Relaxed crystal structures

Lu2NiRhO6 (P21/c), relaxed in r2SCAN+U:
{"group": "P2_1/n", "cell": {"a": 5.199, "b": 5.593, "c": 7.502, "beta": 88.94}, "sites": [["Lu", "4e", 0.4716, 0.0802, 0.7465], ["Ni", "2a", 0, 0, 0], ["Rh", "2d", 0, 0, 0.5], ["O", "4e", 0.6819, 0.1905, 0.4369], ["O", "4e", 0.8216, 0.6978, 0.4332], ["O", "4e", 0.1316, 0.0482, 0.2528]]}

Pr2NiRhO6 (P21/c), relaxed in r2SCAN+U:
{"group": "P2_1/n", "cell": {"a": 5.489, "b": 5.697, "c": 7.769, "beta": 89.4}, "sites": [["Pr", "4e", 0.4838, 0.0595, 0.7485], ["Ni", "2a", 0, 0, 0], ["Rh", "2d", 0, 0, 0.5], ["O", "4e", 0.7022, 0.2042, 0.4512], ["O", "4e", 0.8046, 0.7104, 0.4552], ["O", "4e", 0.0884, 0.0199, 0.253]]}

Pr2NiCoO6 (P21/c), relaxed in r2SCAN+U:
{"group": "P2_1/n", "cell": {"a": 5.456, "b": 5.421, "c": 7.672, "beta": 90.19}, "sites": [["Pr", "4e", 0.4931, 0.0308, 0.75], ["Ni", "2a", 0, 0, 0], ["Co", "2d", 0, 0, 0.5], ["O", "4e", 0.7311, 0.2166, 0.4619], ["O", "4e", 0.7856, 0.7278, 0.4624], ["O", "4e", 0.0696, 0.0087, 0.2574]]}

NiSc2IrO6 (P21/c), relaxed in r2SCAN+U:
{"group": "P2_1/c", "cell": {"a": 5.066, "b": 5.384, "c": 8.975, "beta": 121.96}, "sites": [["Sc", "4e", 0.2085, 0.0766, 0.7436], ["Ni", "2a", 0, 0, 0], ["Ir", "2d", 0.5, 0, 0.5], ["O", "4e", 0.1041, 0.1916, 0.4241], ["O", "4e", 0.2355, 0.6971, 0.4173], ["O", "4e", 0.4064, 0.067, 0.2559]]}

La2NiRhO6 (P21/c), relaxed in r2SCAN+U:
{"group": "P2_1/c", "cell": {"a": 5.567, "b": 5.638, "c": 9.562, "beta": 125.02}, "sites": [["La", "4e", 0.2377, 0.0457, 0.7484], ["Ni", "2a", 0, 0, 0], ["Rh", "2d", 0.5, 0, 0.5], ["O", "4e", 0.1603, 0.2075, 0.4531], ["O", "4e", 0.2578, 0.7133, 0.4587], ["O", "4e", 0.3352, 0.0164, 0.2533]]}

La2NiCoO6 (P21/c), relaxed in HSE06:
{"group": "P2_1/c", "cell": {"a": 5.464, "b": 5.422, "c": 9.444, "beta": 125.59}, "sites": [["La", "4e", 0.2453, 0.0237, 0.7502], ["Ni", "2a", 0, 0, 0], ["Co", "2d", 0.5, 0, 0.5], ["O", "4e", 0.2011, 0.2168, 0.4642], ["O", "4e", 0.2513, 0.7331, 0.4651], ["O", "4e", 0.3257, 0.0082, 0.2601]]}

Lu2NiRhO6 (P21/c), relaxed in HSE06:
{"group": "P2_1/n", "cell": {"a": 5.217, "b": 5.578, "c": 7.507, "beta": 88.66}, "sites": [["Lu", "4e", 0.472, 0.0777, 0.7461], ["Ni", "2a", 0, 0, 0], ["Rh", "2d", 0, 0, 0.5], ["O", "4e", 0.6863, 0.1912, 0.4371], ["O", "4e", 0.8215, 0.702, 0.434], ["O", "4e", 0.1286, 0.0474, 0.2549]]}
